Relaxed structures from a DFT study of the (41-52) twin boundary in WC-type TaN

They can include metastable forms and reference structures, such as a clean host or a free molecule. Learned potentials proposed many of the starting structures, and made any amorphous part.

One form of the boundary (48 N and 48 Ta atoms), relaxed in r2SCAN:
96
Lattice="6.4738 0 0 1.2389 6.4249 0 0 0 26.215" pbc="T T T"
Ta 4.021 4.284 0.083
N 2.07 5.357 0.086
Ta 2.119 0.673 0.602
N 6.635 1.741 0.608
Ta 1.454 3.484 1.13
N 5.974 4.557 1.124
N 4.07 0.949 1.642
Ta 7.259 6.3 1.638
Ta 5.356 2.688 2.165
N 3.405 3.756 2.16
N 1.507 0.144 2.673
Ta 4.688 5.5 2.681
Ta 2.792 1.874 3.203
N 0.838 2.953 3.19
Ta 2.133 4.698 3.719
N 6.644 5.778 3.714
Ta 6.682 1.089 4.233
N 4.742 2.177 4.235
N 4.063 4.968 4.732
Ta 6.031 3.925 4.754
Ta 4.134 0.261 5.324
N 2.145 1.327 5.284
N 1.619 4.13 5.708
Ta 3.455 3.097 5.787
N 6.08 0.64 6.2
Ta 2.737 5.907 6.369
Ta 0.843 2.342 6.772
N 4.653 6.245 7.247
Ta 5.116 4.42 7.901
Ta 4.895 1.043 8.019
N 7.026 3.665 8.201
N 0.998 0.678 8.404
N 3.152 4.345 9.138
Ta 1.132 5.355 9.105
Ta 1.755 2.546 9.527
N 3.691 1.483 9.642
N 5.622 5.063 10.13
Ta 3.68 6.185 10.053
Ta 4.366 3.337 10.577
N 6.368 2.305 10.68
Ta 5.019 0.568 11.107
N 1.759 5.907 11.125
N 2.413 3.082 11.635
Ta 6.927 4.14 11.653
N 3.077 0.267 12.146
Ta 1.121 1.348 12.158
N 4.974 3.879 12.677
Ta 3.029 4.951 12.668
N 5.642 1.068 13.194
Ta 3.692 2.141 13.191
N 1.078 4.684 13.716
Ta 5.594 5.752 13.71
N 1.739 1.868 14.232
Ta 6.259 2.941 14.238
Ta 0.453 0.125 14.745
N 3.643 5.476 14.749
N 4.307 2.669 15.268
Ta 2.356 3.737 15.273
Ta 3.024 0.925 15.788
N 6.206 6.281 15.78
N 6.874 3.472 16.298
Ta 4.921 4.551 16.311
N 1.069 0.647 16.821
Ta 5.58 1.727 16.826
N 2.971 4.248 17.343
Ta 1.031 5.335 17.34
N 3.65 1.457 17.839
Ta 1.681 2.5 17.861
N 5.568 5.098 18.392
Ta 3.578 6.164 18.431
N 6.094 2.295 18.815
Ta 4.258 3.328 18.894
N 1.632 5.785 19.307
Ta 4.976 0.517 19.476
Ta 6.869 4.083 19.879
N 3.06 0.18 20.354
Ta 2.597 2.005 21.008
Ta 2.817 5.382 21.127
N 0.687 2.759 21.309
N 6.715 5.747 21.512
Ta 6.581 1.07 22.212
N 4.561 2.08 22.245
Ta 5.958 3.879 22.634
N 4.022 4.942 22.75
Ta 4.033 0.24 23.16
N 2.091 1.362 23.238
Ta 3.346 3.088 23.685
N 1.345 4.119 23.787
N 5.954 0.518 24.232
Ta 2.694 5.857 24.215
N 5.3 3.343 24.742
Ta 0.785 2.285 24.761
Ta 6.592 5.076 25.265
N 4.636 6.158 25.253
Ta 4.683 1.474 25.776
N 2.739 2.546 25.785

One form of the boundary (48 N and 48 Ta atoms), relaxed in r2SCAN:
96
Lattice="6.4738 0 0 1.2389 6.4249 0 0 0 26.0229" pbc="T T T"
Ta 5.914 3.636 0.024
N 3.957 4.703 0.032
Ta 4.009 0.022 0.55
N 2.056 1.094 0.55
Ta 3.343 2.839 1.066
N 1.395 3.91 1.063
N 5.965 0.297 1.578
Ta 2.679 5.651 1.589
Ta 0.777 2.04 2.107
N 5.299 3.114 2.098
Ta 6.58 4.839 2.618
N 4.629 5.917 2.618
Ta 4.69 1.241 3.126
N 2.733 2.309 3.152
N 2.056 5.118 3.636
Ta 4.007 4.055 3.683
Ta 2.112 0.463 4.198
N 6.621 1.526 4.15
N 5.938 4.313 4.712
Ta 1.446 3.215 4.752
N 4.174 0.713 5.091
Ta 7.238 6.053 5.158
N 3.462 3.598 5.741
Ta 5.304 2.475 5.755
N 2.634 6.131 6.114
Ta 4.669 5.408 6.251
Ta 1.983 4.491 7.24
Ta 1.302 1.379 7.28
N 3.261 0.655 7.537
N 5.108 4.059 7.801
N 5.817 1.357 8.418
Ta 3.766 2.434 8.384
Ta 5.683 6.025 8.885
N 1.1 4.944 9.023
N 1.832 2.106 9.436
Ta 6.369 3.199 9.36
Ta 0.579 0.362 9.908
N 3.811 5.773 10.03
N 4.425 2.938 10.431
Ta 2.466 4.031 10.425
N 5.09 0.121 10.964
Ta 3.131 1.186 10.975
N 6.993 3.725 11.476
Ta 5.037 4.807 11.49
N 1.177 0.919 12.003
Ta 5.705 1.989 11.994
N 3.088 4.526 12.526
Ta 1.136 5.597 12.518
N 3.756 1.722 13.044
Ta 1.798 2.789 13.036
N 5.656 5.331 13.562
Ta 3.704 6.403 13.562
N 6.318 2.515 14.075
Ta 4.37 3.585 14.077
Ta 5.034 0.774 14.601
N 1.747 6.128 14.59
N 2.413 3.311 15.109
Ta 6.936 4.385 15.118
N 3.084 0.508 15.629
Ta 1.132 1.586 15.629
Ta 3.022 5.184 16.137
N 4.98 4.116 16.164
N 5.657 1.307 16.647
Ta 3.706 2.37 16.695
N 1.092 4.898 17.162
Ta 5.601 5.961 17.21
N 1.775 2.112 17.724
Ta 6.267 3.21 17.764
N 3.538 5.711 18.103
Ta 0.475 0.372 18.169
N 4.25 2.827 18.752
Ta 2.409 3.95 18.766
N 5.078 0.294 19.125
Ta 3.044 1.017 19.263
Ta 5.73 1.934 20.251
Ta 6.411 5.046 20.292
N 4.451 5.77 20.549
N 2.605 2.366 20.812
Ta 3.947 3.991 21.395
N 1.895 5.068 21.429
Ta 2.029 0.4 21.897
N 6.613 1.481 22.034
Ta 1.344 3.226 22.371
N 5.88 4.319 22.448
Ta 7.134 6.063 22.919
N 3.901 0.652 23.042
Ta 5.246 2.394 23.437
N 3.288 3.487 23.442
Ta 4.582 5.239 23.987
N 2.623 6.303 23.976
Ta 2.676 1.618 24.502
N 0.72 2.7 24.487
Ta 2.007 4.436 25.005
N 6.536 5.506 25.014
Ta 6.577 0.827 25.529
N 4.624 1.899 25.538

One form of the boundary (46 N and 46 Ta atoms), relaxed in r2SCAN:
92
Lattice="6.4738 0 0 1.2389 6.4249 0 0 0 25.0283" pbc="T T T"
Ta 5.695 1.203 0.501
N 3.744 2.273 0.497
Ta 5.03 4.01 1.025
N 3.08 5.081 1.013
Ta 3.123 0.392 1.533
N 1.174 1.474 1.529
Ta 2.465 3.209 2.063
N 6.99 4.281 2.057
N 5.074 0.667 2.55
Ta 1.791 6.027 2.566
Ta 6.371 2.432 3.117
N 4.408 3.492 3.095
Ta 5.708 5.205 3.631
N 3.724 6.307 3.607
Ta 3.792 1.602 4.1
N 1.936 2.636 4.086
N 1.213 5.559 4.553
Ta 3.055 4.461 4.702
N 5.736 1.661 5.043
Ta 1.209 0.864 5.121
N 4.939 4.902 5.559
Ta 6.315 6.341 6.19
Ta 5.481 3.17 6.308
N 2.63 5.766 6.735
Ta 1.488 4.035 7.327
N 3.455 3.014 7.446
Ta 2.093 1.198 7.791
N 3.999 0.163 7.942
Ta 4 4.865 8.334
N 5.963 3.74 8.389
N 0.229 0.982 8.937
Ta 4.692 2.008 8.854
N 2.071 4.58 9.374
Ta 6.594 5.663 9.358
N 2.737 1.761 9.916
Ta 0.789 2.817 9.901
Ta 1.447 0.028 10.423
N 4.644 5.367 10.409
N 5.303 2.554 10.94
Ta 3.356 3.627 10.94
Ta 4.021 0.815 11.456
N 7.209 6.167 11.457
N 1.403 3.358 11.978
Ta 5.923 4.428 11.97
N 2.066 0.545 12.495
Ta 6.588 1.617 12.497
N 3.969 4.152 13.011
Ta 2.017 5.222 13.015
N 4.633 1.344 13.527
Ta 2.683 2.415 13.539
N 6.539 4.951 14.043
Ta 4.59 6.033 14.047
N 0.723 2.144 14.571
Ta 5.247 3.215 14.578
Ta 5.922 0.398 15.08
N 2.639 5.758 15.064
N 3.305 2.933 15.609
Ta 1.342 3.992 15.631
N 3.989 0.118 16.121
Ta 2.004 1.219 16.145
N 5.776 3.788 16.6
Ta 3.92 4.823 16.614
N 6.5 0.866 17.067
Ta 4.657 1.964 17.216
N 1.976 4.763 17.557
Ta 6.504 5.561 17.636
N 2.773 1.523 18.073
Ta 1.398 0.084 18.704
Ta 2.231 3.255 18.822
N 5.083 0.659 19.249
Ta 6.224 2.39 19.841
N 4.258 3.411 19.96
Ta 5.62 5.227 20.305
N 3.714 6.262 20.456
Ta 3.713 1.56 20.848
N 1.749 2.685 20.903
Ta 3.021 4.417 21.368
N 7.484 5.443 21.451
Ta 1.119 0.761 21.872
N 5.642 1.845 21.888
Ta 6.924 3.608 22.415
N 4.975 4.664 22.43
N 3.069 1.058 22.923
Ta 6.266 6.397 22.937
Ta 4.356 2.798 23.454
N 2.409 3.871 23.454
N 0.504 0.258 23.971
Ta 3.692 5.61 23.97
Ta 1.789 1.997 24.485
N 6.31 3.067 24.492
Ta 1.125 4.808 25.011
N 5.647 5.88 25.009

One form of the boundary (94 N and 94 Ta atoms), relaxed in r2SCAN:
188
Lattice="7.7127 6.4249 0 -5.2349 6.4249 0 0 0 25.9318" pbc="T T T"
N 2.058 3.349 0.404
Ta -1.224 8.713 0.407
Ta 5.251 8.706 0.393
N 3.299 9.778 0.389
Ta -3.127 5.094 0.912
Ta 3.343 5.088 0.898
N 1.391 6.167 0.908
N 2.634 12.593 0.913
N -0.504 2.557 1.443
Ta 2.665 7.913 1.42
N 0.726 8.988 1.441
Ta 1.444 1.496 1.458
N -1.163 5.361 1.938
N 5.315 5.357 1.933
Ta 2.01 10.714 1.948
Ta 0.785 4.28 1.96
N 4.631 8.197 2.446
Ta 0.111 7.117 2.48
Ta 6.592 7.119 2.476
N -1.838 8.197 2.499
N 3.97 10.984 2.95
Ta -1.777 3.48 3.009
N 2.735 4.559 2.957
Ta -0.546 9.91 3.024
Ta 4.005 6.314 3.409
N 0.812 0.979 3.519
Ta -2.455 6.33 3.463
N 2.028 7.42 3.511
Ta 3.328 9.122 4.022
N 0.173 3.764 4.096
N 1.402 10.171 4.125
Ta 2.171 2.714 4.239
Ta 1.418 5.532 4.471
N -0.461 6.554 4.475
N 6.011 6.596 4.534
Ta 2.669 11.937 4.496
N -2.304 2.971 5.013
N -1.118 9.448 5.053
Ta -0.41 1.882 5.244
N -3.096 5.762 5.278
N 3.411 5.875 5.309
Ta 0.681 8.267 5.26
Ta -1.24 4.795 5.486
Ta 5.261 4.763 5.563
Ta 4.561 7.553 5.845
N 1.561 2.078 6.084
Ta 2.501 5.68 7.127
Ta -3.893 5.832 7.099
Ta 2.9 2.788 7.391
N 4.324 4.592 7.404
N -2.07 4.725 7.386
N -1.492 1.879 7.587
N -0.213 8.276 7.651
Ta 4.214 9.481 7.675
Ta 5.032 6.465 8.23
Ta -1.365 6.557 8.233
N 0.577 5.523 8.286
N 1.791 11.995 8.269
Ta -0.748 3.722 8.635
Ta 0.457 10.11 8.631
N 1.229 2.701 8.768
N 2.466 9.169 8.785
Ta -0.14 0.97 9.194
N -3.4 6.333 9.215
N 3.079 6.284 9.231
Ta 1.154 7.389 9.178
N -2.711 3.481 9.741
Ta 1.809 4.536 9.729
Ta 3.022 11.015 9.735
N 3.779 3.466 9.779
N -0.797 7.099 10.25
Ta -2.768 8.182 10.234
N 5.662 7.114 10.274
Ta 3.702 8.178 10.259
N -0.15 4.276 10.757
Ta 4.37 5.335 10.785
Ta -2.099 5.351 10.766
N 1.084 10.707 10.767
N 0.512 1.477 11.282
Ta -1.436 2.551 11.278
N 1.761 7.896 11.281
Ta -0.195 8.971 11.279
N -4.056 5.089 11.81
N 2.42 5.078 11.816
Ta 0.473 6.154 11.798
Ta 6.934 6.161 11.811
Ta 1.132 3.344 12.325
N -2.153 8.696 12.321
N 4.32 8.7 12.326
Ta 2.365 9.772 12.333
N -1.485 5.883 12.835
Ta -3.44 6.956 12.836
Ta 3.035 6.953 12.846
N 4.986 5.881 12.855
N -0.821 3.072 13.355
Ta -2.773 4.144 13.359
Ta 3.702 4.137 13.373
N 0.42 9.5 13.37
N -0.156 0.257 13.879
N 1.087 6.683 13.874
Ta -0.865 7.761 13.864
Ta 5.605 7.756 13.878
N 1.752 3.861 14.407
Ta -0.187 4.937 14.386
N 2.981 10.293 14.409
Ta 1.034 11.354 14.423
Ta 0.468 2.136 14.914
N -2.837 7.493 14.899
N 3.641 7.489 14.904
Ta 1.693 8.57 14.926
N -2.153 4.653 15.412
Ta -4.114 5.73 15.442
Ta 2.367 5.732 15.446
N 4.316 4.653 15.465
N -1.493 1.866 15.915
N -0.258 8.291 15.923
Ta 3.024 2.94 15.99
Ta 4.255 9.37 15.975
Ta -1.527 6.536 16.375
Ta 4.933 6.52 16.428
N 0.45 5.429 16.477
N 1.666 11.871 16.485
Ta -0.85 3.728 16.988
N 1.076 2.678 17.091
N 2.305 9.086 17.062
Ta 0.307 10.136 17.205
N 2.938 6.295 17.441
Ta 1.06 7.318 17.437
Ta -0.191 0.912 17.461
N -3.534 6.253 17.5
N 3.595 3.402 18.019
N 4.782 9.879 17.979
Ta 1.797 4.583 18.226
N 5.574 7.088 18.243
Ta 2.887 10.968 18.21
N -0.933 6.975 18.274
Ta -2.783 8.087 18.529
Ta 3.718 8.055 18.451
Ta -2.083 5.296 18.811
N 0.917 10.772 19.05
Ta 6.371 7.018 20.065
Ta -0.024 7.17 20.093
N 4.547 8.125 20.352
N -1.846 8.258 20.37
Ta -0.423 10.062 20.357
Ta -1.736 3.369 20.64
N 2.691 4.574 20.617
N 3.97 10.971 20.553
N 0.686 0.855 21.235
Ta 3.843 6.293 21.199
Ta -2.554 6.385 21.196
N 1.901 7.327 21.252
Ta 2.021 2.74 21.597
Ta 3.225 9.128 21.601
N 1.249 10.149 21.734
N 0.012 3.681 21.751
Ta 1.324 5.46 22.143
N 5.878 6.517 22.181
N -0.602 6.566 22.196
Ta 2.618 11.88 22.16
Ta -0.544 1.835 22.701
Ta 0.669 8.314 22.695
N -1.301 9.384 22.745
N 5.189 9.368 22.707
Ta -1.225 4.671 23.224
Ta 5.246 4.668 23.2
N -3.185 5.736 23.24
N 3.275 5.751 23.215
N 1.393 2.143 23.733
Ta 4.577 7.499 23.732
N 2.628 8.574 23.723
Ta -1.892 7.515 23.751
Ta 2.673 3.879 24.244
N 0.717 4.954 24.247
Ta 3.914 10.299 24.243
N 1.966 11.373 24.248
Ta -4.457 6.689 24.777
Ta 2.005 6.696 24.764
N 0.058 7.772 24.782
N 6.534 7.76 24.776
Ta 0.113 3.077 25.299
N -1.842 4.149 25.292
N 4.631 4.154 25.287
Ta 1.345 9.505 25.29
Ta -0.557 5.897 25.812
Ta 5.917 5.894 25.802
N -2.508 6.969 25.821
N 3.963 6.966 25.801

The cleaved cell (46 N and 46 Ta atoms, net moment 0.1 μB), relaxed in r2SCAN:
92
Lattice="6.4738 0 0 1.2389 6.4249 0 0 0 38.0283" pbc="T T F"
N 6.61 4.821 6.961
Ta 5.338 3.285 7.353
Ta 5.903 0.254 7.777
N 2.597 5.876 7.933
N 3.427 3.031 8.263
Ta 1.465 4.032 8.305
Ta 2.082 1.196 8.79
N 4.079 0.172 8.885
N 5.97 3.741 9.349
Ta 4.002 4.884 9.305
N 6.616 0.951 9.839
Ta 4.663 2.028 9.84
N 2.054 4.567 10.374
Ta 6.559 5.643 10.387
N 2.708 1.752 10.864
Ta 0.767 2.816 10.877
Ta 1.422 0.016 11.398
N 4.615 5.371 11.403
N 5.279 2.554 11.921
Ta 3.331 3.63 11.916
Ta 3.992 0.818 12.44
N 7.186 6.169 12.446
N 1.38 3.354 12.956
Ta 5.9 4.423 12.958
N 2.04 0.544 13.474
Ta 6.567 1.614 13.473
N 3.947 4.151 13.991
Ta 1.997 5.22 13.997
N 4.611 1.342 14.506
Ta 2.662 2.414 14.516
N 6.518 4.949 15.023
Ta 4.568 6.031 15.028
N 0.702 2.142 15.548
Ta 5.227 3.213 15.558
N 2.619 5.757 16.043
Ta 5.902 0.396 16.059
N 3.285 2.931 16.587
Ta 1.323 3.989 16.609
N 3.97 0.116 17.1
Ta 1.984 1.218 17.124
N 5.757 3.785 17.579
Ta 3.901 4.821 17.593
N 6.479 0.865 18.046
Ta 4.636 1.962 18.196
N 1.957 4.762 18.534
Ta 6.485 5.558 18.614
N 2.753 1.521 19.052
Ta 1.38 0.081 19.681
Ta 2.209 3.253 19.799
N 5.059 0.655 20.227
Ta 6.204 2.382 20.819
N 4.234 3.407 20.936
Ta 5.595 5.222 21.281
N 3.691 6.257 21.435
Ta 3.689 1.556 21.824
N 1.725 2.68 21.881
Ta 2.998 4.411 22.347
N 7.459 5.438 22.428
Ta 1.095 0.757 22.85
N 5.618 1.84 22.866
Ta 6.9 3.602 23.392
N 4.951 4.658 23.409
N 3.044 1.053 23.902
Ta 6.242 6.392 23.913
Ta 4.332 2.792 24.432
N 2.385 3.865 24.433
N 0.48 0.252 24.947
Ta 3.669 5.605 24.949
Ta 1.765 1.991 25.46
N 6.284 3.06 25.471
Ta 1.098 4.801 25.985
N 5.623 5.873 25.988
Ta 5.665 1.195 26.499
N 3.721 2.266 26.505
Ta 5.008 4.006 27.035
N 3.058 5.076 27.012
N 1.152 1.468 27.527
Ta 3.104 0.39 27.55
Ta 2.443 3.182 28.059
N 6.96 4.276 28.063
Ta 1.776 6.03 28.543
N 5.027 0.665 28.57
Ta 6.337 2.433 29.121
N 4.392 3.5 29.116
Ta 5.678 5.234 29.644
N 3.733 6.273 29.617
N 1.891 2.59 30.111
Ta 3.792 1.575 30.198
Ta 2.957 4.407 30.538
N 1.219 5.533 30.545
N 5.708 1.831 31.042
Ta 0.894 0.858 31.067

The cleaved cell (46 N and 46 Ta atoms, net moment 0.3 μB), relaxed in r2SCAN with forces of up to 0.13 eV/Å left:
92
Lattice="6.4738 0 0 1.2389 6.4249 0 0 0 38.0283" pbc="T T F"
N 2.739 5.655 6.808
Ta 1.463 4.117 7.199
Ta 2.033 1.083 7.62
N 3.965 0.28 7.776
N 6.032 3.863 8.105
Ta 4.067 4.861 8.15
Ta 4.686 2.026 8.633
N 0.21 1.003 8.73
Ta 6.608 5.716 9.149
N 2.101 4.571 9.195
N 2.746 1.781 9.684
Ta 0.793 2.858 9.685
Ta 1.45 0.049 10.233
N 4.657 5.397 10.218
N 5.312 2.583 10.708
Ta 3.371 3.646 10.723
Ta 4.026 0.848 11.242
N 7.22 6.202 11.248
N 1.408 3.384 11.766
Ta 5.935 4.461 11.761
N 2.076 0.575 12.29
Ta 6.597 1.649 12.284
N 3.985 4.183 12.801
Ta 2.03 5.249 12.807
N 4.642 1.374 13.314
Ta 2.695 2.444 13.326
N 6.55 4.981 13.83
Ta 4.603 6.061 13.836
N 0.735 2.174 14.358
Ta 5.26 3.245 14.366
Ta 5.936 0.428 14.868
N 2.651 5.789 14.852
N 3.319 2.961 15.395
Ta 1.356 4.02 15.417
N 4.003 0.148 15.909
Ta 2.018 1.25 15.934
N 5.789 3.818 16.387
Ta 3.933 4.853 16.401
N 6.513 0.897 16.856
Ta 4.67 1.993 17.005
N 1.989 4.793 17.342
Ta 6.518 5.59 17.42
N 2.791 1.548 17.863
Ta 1.415 0.107 18.49
Ta 2.244 3.283 18.605
N 5.097 0.681 19.035
Ta 6.243 2.41 19.624
N 4.275 3.435 19.74
Ta 5.634 5.25 20.088
N 3.73 6.285 20.241
Ta 3.727 1.584 20.629
N 1.764 2.708 20.686
Ta 3.035 4.44 21.15
N 7.498 5.466 21.235
Ta 1.133 0.785 21.654
N 5.656 1.868 21.672
Ta 6.938 3.63 22.198
N 4.989 4.686 22.215
N 3.083 1.081 22.705
Ta 6.28 6.419 22.719
Ta 4.371 2.82 23.236
N 2.423 3.895 23.238
N 0.517 0.278 23.755
Ta 3.705 5.633 23.753
Ta 1.802 2.019 24.263
N 6.323 3.089 24.279
Ta 1.139 4.83 24.797
N 5.662 5.901 24.794
Ta 5.708 1.222 25.308
N 3.76 2.292 25.304
Ta 5.046 4.031 25.839
N 3.088 5.108 25.828
Ta 3.133 0.411 26.331
N 1.181 1.49 26.337
Ta 2.467 3.228 26.85
N 6.998 4.309 26.891
N 5.098 0.687 27.36
Ta 1.814 6.067 27.402
Ta 6.4 2.436 27.929
N 4.425 3.518 27.892
N 3.749 6.308 28.422
Ta 5.714 5.229 28.458
Ta 3.814 1.615 28.861
N 1.913 2.687 28.869
Ta 3.078 4.434 29.444
N 1.294 5.654 29.534
N 5.721 1.827 29.95
Ta 1.225 0.945 29.995
N 5.008 4.757 30.507
Ta 6.23 6.402 30.855
N 3.299 1.267 30.952
Ta 4.513 2.871 31.22
